Relaxed structures: P-3m1 BaMg2P2(10-11) on I-42d AgGaSe2(110)

4 cells of BaMg2P2(10-11) on 3 of AgGaSe2(110), with [2-1-1-3] along [1-10]; the film is strained by −2.5% and −3.2% in the plane and +1.1% along its normal. The learned potential PET-MAD placed the film on the substrate, for up to three pairs of terminations. DFT then relaxed up to 6 Å on each side of the interface, with the rest of the substrate held and the rest of the film rigid, and the same atoms of each slab alone.

The interface (33 Ag, 28 Ba, 33 Ga, 56 Mg, 56 P and 66 Se atoms), relaxed in r2SCAN+rVV10:
272
Lattice="5.17 6.6954 0 -15.5914 6.6954 0 0 0 60.48" pbc="T T F"
Se -10.952 6.03 7.427
Se -4.032 6.029 7.427
Se 2.889 6.029 7.427
Se 0 2.494 8.088
Se -8.671 9.19 8.088
Se -1.75 9.19 8.088
Ag -4.598 3.78 8.534
Ag 2.323 3.78 8.534
Ga -9.143 6.889 8.544
Ga -2.223 6.889 8.544
Ga 4.698 6.889 8.544
Ag -6.348 10.475 8.534
Ag -11.84 6.541 9.844
Ag -4.92 6.541 9.844
Ag 2.001 6.541 9.844
Se -7.571 5.835 9.993
Se -0.65 5.835 9.993
Se -9.321 12.53 9.993
Ga -7.823 3.424 10.102
Ga -0.903 3.424 10.102
Ga -9.574 10.119 10.102
Se -3.149 2.532 10.291
Se -11.82 9.227 10.291
Se -4.899 9.227 10.291
Se 0.273 2.64 12.087
Se -8.398 9.336 12.087
Se -1.478 9.336 12.087
Ag -0.018 0.014 12.232
Ga -4.343 3.336 12.222
Ag -8.689 6.709 12.232
Ag -1.768 6.709 12.232
Ga -13.014 10.031 12.222
Ga -6.093 10.031 12.222
Se -11.147 5.754 12.314
Se -4.227 5.754 12.314
Se 2.694 5.754 12.314
Se -3.331 2.408 14.202
Se -12.002 9.103 14.202
Se -5.082 9.103 14.202
Ag -7.796 3.348 14.332
Ag -0.875 3.348 14.332
Ga -12.131 6.695 14.332
Ga -5.211 6.695 14.332
Ga 1.71 6.695 14.332
Ag -9.546 10.043 14.332
Se -7.508 5.961 14.462
Se -0.587 5.961 14.462
Se -9.258 12.657 14.462
Se -10.968 5.961 16.317
Se -4.047 5.961 16.317
Se 2.873 5.961 16.317
Ga 0 0 16.447
Ag -4.335 3.348 16.447
Ag 2.585 3.348 16.447
Ga -8.671 6.695 16.447
Ga -1.75 6.695 16.447
Ag -6.086 10.043 16.447
Se 0.129 2.408 16.577
Se -8.542 9.103 16.577
Se -1.621 9.103 16.577
Se -7.666 5.755 18.432
Se -0.746 5.755 18.432
Se -9.417 12.451 18.432
Ga -7.796 3.348 18.562
Ga -0.875 3.348 18.562
Ag -12.131 6.695 18.562
Ag -5.211 6.695 18.562
Ag 1.71 6.695 18.562
Ga -9.546 10.043 18.562
Se -3.172 2.614 18.692
Se -11.843 9.309 18.692
Se -4.923 9.309 18.692
Se 0.288 2.614 20.546
Se -8.383 9.309 20.546
Se -1.462 9.309 20.546
Ag 0 0 20.676
Ga -4.335 3.348 20.676
Ga 2.585 3.348 20.676
Ag -8.671 6.695 20.676
Ag -1.75 6.695 20.676
Ga -6.086 10.043 20.676
Se -11.127 5.755 20.806
Se -4.206 5.755 20.806
Se 2.714 5.755 20.806
Se -3.331 2.408 22.661
Se -12.002 9.103 22.661
Se -5.082 9.103 22.661
Ag -7.796 3.348 22.791
Ag -0.875 3.348 22.791
Ga -12.131 6.695 22.791
Ga -5.211 6.695 22.791
Ga 1.71 6.695 22.791
Ag -9.546 10.043 22.791
Se -7.508 5.961 22.921
Se -0.587 5.961 22.921
Se -9.258 12.657 22.921
Se -3.972 5.829 24.683
Se -10.919 5.901 24.706
Se 2.878 5.91 24.73
Ga -0.02 0.044 24.883
Ga -8.652 6.715 24.926
Ga -1.731 6.701 24.897
Se -8.406 9.12 24.945
Se 0.068 2.445 25.035
Se -1.581 9.115 25.009
Ag -4.192 3.157 25.141
Ag -12.944 9.865 25.055
Ag -5.898 9.957 25.07
Ag -12.4 6.884 26.595
Ag -5.19 6.77 26.714
Se -0.685 5.726 26.858
Se -7.656 5.808 26.944
Ga -9.439 10.144 26.852
Ga -7.805 3.387 26.952
Se -9.594 12.548 26.969
Ga -0.908 3.281 27.114
Ag 1.865 6.81 27.061
Se -11.63 9.335 27.302
Se -4.871 9.304 27.391
Se -3.213 2.64 27.562
Ga 2.436 4.508 27.929
Ag -2.6 6.513 28.323
Se 0.756 2.646 28.714
Se -10.798 6.149 28.719
Se -1.644 9.008 28.897
Se -8.224 9.521 28.853
Se -4.82 5.704 29.159
Ga -6.045 10.584 29.207
Ag -13.372 6.953 29.303
Ga -4.767 3.336 29.542
Ag -8.15 6.74 29.612
Se 2.751 6.317 30.077
Mg -0.522 1.344 30.86
Mg -8.612 11.104 30.95
Mg -5.59 7.705 30.965
Mg -2.981 4.848 31.188
Ba 2.311 3.44 31.644
Ba -0.196 6.783 31.552
P -6.088 10.217 31.594
P -13.971 6.908 31.734
Ba -2.89 10.143 31.699
P -0.87 3.697 31.833
Ba -10.775 6.775 31.829
P -4.789 3.202 31.973
P -3.369 7.128 32.023
P -7.544 6.517 32.094
P -10.226 9.82 32.328
P 2.841 6.536 32.443
Mg -7.938 8.9 32.945
Mg -2.591 2.311 33.033
Mg -5.225 5.665 33.022
Mg -10.485 12.219 33.075
Mg -13.499 7.283 34.345
Mg -0.48 3.968 34.359
Mg -5.678 10.61 34.358
Mg -3.05 7.307 34.467
P 1.763 2.991 35.134
P -11.231 6.327 35.114
P -0.815 6.358 35.195
P -3.432 9.727 35.164
Ba -5.463 2.734 35.338
Ba -8.083 6.109 35.334
Ba 2.294 6.087 35.414
Ba -10.693 9.445 35.392
P -7.48 9.227 35.515
P -2.314 2.535 35.591
P -4.925 5.854 35.58
P -10.105 12.58 35.605
Mg -0.029 1.606 36.364
Mg -2.635 4.954 36.364
Mg -5.24 8.301 36.364
Mg -7.846 11.649 36.364
Mg 2.106 3.254 37.772
Mg -10.88 6.601 37.772
Mg -0.499 6.601 37.772
Mg -3.105 9.949 37.772
P -8.626 5.671 38.584
P 1.755 5.671 38.584
P -11.231 9.019 38.584
P -0.851 9.019 38.584
Ba -2.862 2.093 38.773
Ba -5.467 5.44 38.773
Ba -8.072 8.788 38.773
Ba -10.678 12.136 38.773
P 0.298 1.859 38.964
P -2.307 5.207 38.964
P -4.912 8.555 38.964
P -7.518 11.902 38.964
Mg -0.05 4.275 39.776
Mg -13.036 7.623 39.776
Mg -2.655 7.623 39.776
Mg -5.26 10.97 39.776
Mg -5.69 2.575 41.184
Mg -8.295 5.922 41.184
Mg 2.086 5.922 41.184
Mg -10.9 9.27 41.184
P -3.435 1.645 41.996
P -6.041 4.993 41.996
P -8.646 8.34 41.996
P -11.252 11.688 41.996
Ba -0.276 1.414 42.185
Ba -2.882 4.762 42.185
Ba -5.487 8.109 42.185
Ba -8.092 11.457 42.185
P -10.102 4.528 42.376
P 0.278 4.528 42.376
P -12.708 7.876 42.376
P -2.327 7.876 42.376
Mg -7.845 3.596 43.188
Mg 2.536 3.596 43.188
Mg -10.45 6.944 43.188
Mg -0.07 6.944 43.188
Mg -3.104 1.896 44.596
Mg -5.71 5.244 44.596
Mg -8.315 8.591 44.596
Mg -10.921 11.939 44.596
P -0.85 0.966 45.408
P -3.456 4.314 45.408
P -6.061 7.662 45.408
P -8.666 11.009 45.408
Ba -0.297 4.083 45.597
Ba -13.283 7.43 45.597
Ba -2.902 7.43 45.597
Ba -5.507 10.778 45.597
P -7.517 3.849 45.788
P 2.863 3.849 45.788
P -10.123 7.197 45.788
P 0.258 7.197 45.788
Mg -5.26 2.917 46.6
Mg -7.865 6.265 46.6
Mg 2.515 6.265 46.6
Mg -10.471 9.613 46.6
Mg -0.519 1.217 48.008
Mg -3.125 4.565 48.008
Mg -5.73 7.912 48.008
Mg -8.335 11.26 48.008
P -0.862 3.639 48.767
P -13.848 6.987 48.767
P -3.467 6.987 48.767
P -6.072 10.334 48.767
Ba 2.312 3.418 48.978
Ba -10.674 6.766 48.978
Ba -0.293 6.766 48.978
Ba -2.899 10.114 48.978
P -4.916 3.179 49.255
P -7.522 6.527 49.255
P 2.859 6.527 49.255
P -10.127 9.874 49.255
Mg -2.648 2.255 50.032
Mg -5.253 5.603 50.032
Mg -7.858 8.95 50.032
Mg -10.464 12.298 50.032
Mg -0.449 3.96 51.298
Mg -13.435 7.308 51.298
Mg -3.054 7.308 51.298
Mg -5.66 10.656 51.298
P 1.782 3.009 52.128
P -11.204 6.357 52.128
P -0.823 6.357 52.128
P -3.428 9.704 52.128
Ba -5.495 2.734 52.548
Ba -8.101 6.081 52.548
Ba 2.28 6.081 52.548
Ba -10.706 9.429 52.548
P -2.288 2.534 52.632
P -4.893 5.882 52.632
P -7.498 9.229 52.632
P -10.104 12.577 52.632
Mg -0.016 1.612 53.085
Mg -2.621 4.96 53.085
Mg -5.227 8.307 53.085
Mg -7.832 11.655 53.085

The strained slab of P-3m1 BaMg2P2(10-11) alone (28 Ba, 56 Mg and 56 P atoms), relaxed in r2SCAN+rVV10:
140
Lattice="5.17 6.6954 0 -15.5914 6.6954 0 0 0 35.84" pbc="T T F"
Mg -0.545 1.204 7.022
Mg -3.151 4.552 7.022
Mg -5.756 7.9 7.021
Mg -8.363 11.247 7.021
P -0.881 3.629 7.477
Ba -0.276 6.779 7.547
P -13.867 6.976 7.478
P -3.486 6.977 7.477
P -6.092 10.324 7.478
Ba 2.329 3.429 7.553
Ba -10.659 6.777 7.562
Ba -2.884 10.126 7.554
P -4.952 3.153 7.977
P -7.556 6.502 7.978
P 2.824 6.502 7.977
P -10.161 9.85 7.977
Mg -2.72 2.202 8.808
Mg -5.325 5.551 8.808
Mg -7.93 8.898 8.807
Mg -10.536 12.246 8.807
Mg -0.521 3.907 10.076
Mg -13.508 7.255 10.077
Mg -3.126 7.255 10.077
Mg -5.732 10.602 10.077
P 1.747 2.983 10.854
P -11.239 6.33 10.854
P -0.858 6.33 10.854
P -3.463 9.678 10.854
Ba -5.482 2.742 11.131
Ba -8.087 6.09 11.131
Ba 2.293 6.09 11.131
Ba -10.693 9.438 11.131
P -2.308 2.523 11.34
P -4.913 5.871 11.34
P -7.519 9.218 11.34
P -10.124 12.566 11.34
Mg -0.046 1.596 12.099
Mg -2.651 4.944 12.099
Mg -5.256 8.291 12.099
Mg -7.862 11.639 12.099
Mg 2.09 3.243 13.507
Mg -10.896 6.591 13.507
Mg -0.516 6.591 13.507
Mg -3.121 9.939 13.507
P -8.642 5.661 14.319
P 1.739 5.661 14.319
P -11.247 9.009 14.319
P -0.867 9.009 14.319
Ba -2.878 2.083 14.508
Ba -5.483 5.43 14.508
Ba -8.088 8.778 14.508
Ba -10.694 12.126 14.508
P 0.282 1.849 14.699
P -2.323 5.197 14.699
P -4.928 8.544 14.699
P -7.534 11.892 14.699
Mg -0.066 4.265 15.511
Mg -13.052 7.612 15.511
Mg -2.671 7.612 15.511
Mg -5.276 10.96 15.511
Mg -5.706 2.564 16.919
Mg -8.311 5.912 16.919
Mg 2.07 5.912 16.919
Mg -10.916 9.26 16.919
P -3.451 1.635 17.731
P -6.057 4.982 17.731
P -8.662 8.33 17.731
P -11.268 11.678 17.731
Ba -0.292 1.404 17.92
Ba -2.898 4.751 17.92
Ba -5.503 8.099 17.92
Ba -8.108 11.447 17.92
P -10.119 4.518 18.111
P 0.262 4.518 18.111
P -12.724 7.865 18.111
P -2.343 7.865 18.111
Mg -7.861 3.586 18.923
Mg 2.519 3.586 18.923
Mg -10.467 6.934 18.923
Mg -0.086 6.934 18.923
Mg -3.12 1.886 20.331
Mg -5.726 5.233 20.331
Mg -8.331 8.581 20.331
Mg -10.937 11.929 20.331
P -0.866 0.956 21.143
P -3.472 4.304 21.143
P -6.077 7.651 21.143
P -8.682 10.999 21.143
Ba -0.313 4.072 21.332
Ba -13.299 7.42 21.332
Ba -2.918 7.42 21.332
Ba -5.523 10.768 21.332
P -7.533 3.839 21.523
P 2.847 3.839 21.523
P -10.139 7.187 21.523
P 0.242 7.187 21.523
Mg -5.276 2.907 22.335
Mg -7.881 6.255 22.335
Mg 2.499 6.255 22.335
Mg -10.487 9.602 22.335
Mg -0.535 1.207 23.743
Mg -3.141 4.554 23.743
Mg -5.746 7.902 23.743
Mg -8.351 11.25 23.743
P -0.878 3.629 24.502
P -13.864 6.976 24.502
P -3.483 6.976 24.502
P -6.088 10.324 24.502
Ba 2.296 3.408 24.713
Ba -10.69 6.756 24.713
Ba -0.31 6.756 24.713
Ba -2.915 10.104 24.713
P -4.933 3.169 24.99
P -7.538 6.516 24.99
P 2.843 6.516 24.99
P -10.143 9.864 24.99
Mg -2.664 2.245 25.767
Mg -5.269 5.593 25.767
Mg -7.874 8.94 25.767
Mg -10.48 12.288 25.767
Mg -0.465 3.95 27.032
Mg -13.451 7.298 27.032
Mg -3.07 7.298 27.032
Mg -5.676 10.646 27.032
P 1.766 2.999 27.862
P -11.22 6.346 27.862
P -0.839 6.346 27.862
P -3.444 9.694 27.862
Ba -5.511 2.724 28.283
Ba -8.117 6.071 28.283
Ba 2.264 6.071 28.283
Ba -10.722 9.419 28.283
P -2.304 2.524 28.367
P -4.909 5.872 28.367
P -7.514 9.219 28.367
P -10.12 12.567 28.367
Mg -0.032 1.602 28.819
Mg -2.637 4.949 28.819
Mg -5.243 8.297 28.819
Mg -7.848 11.645 28.819
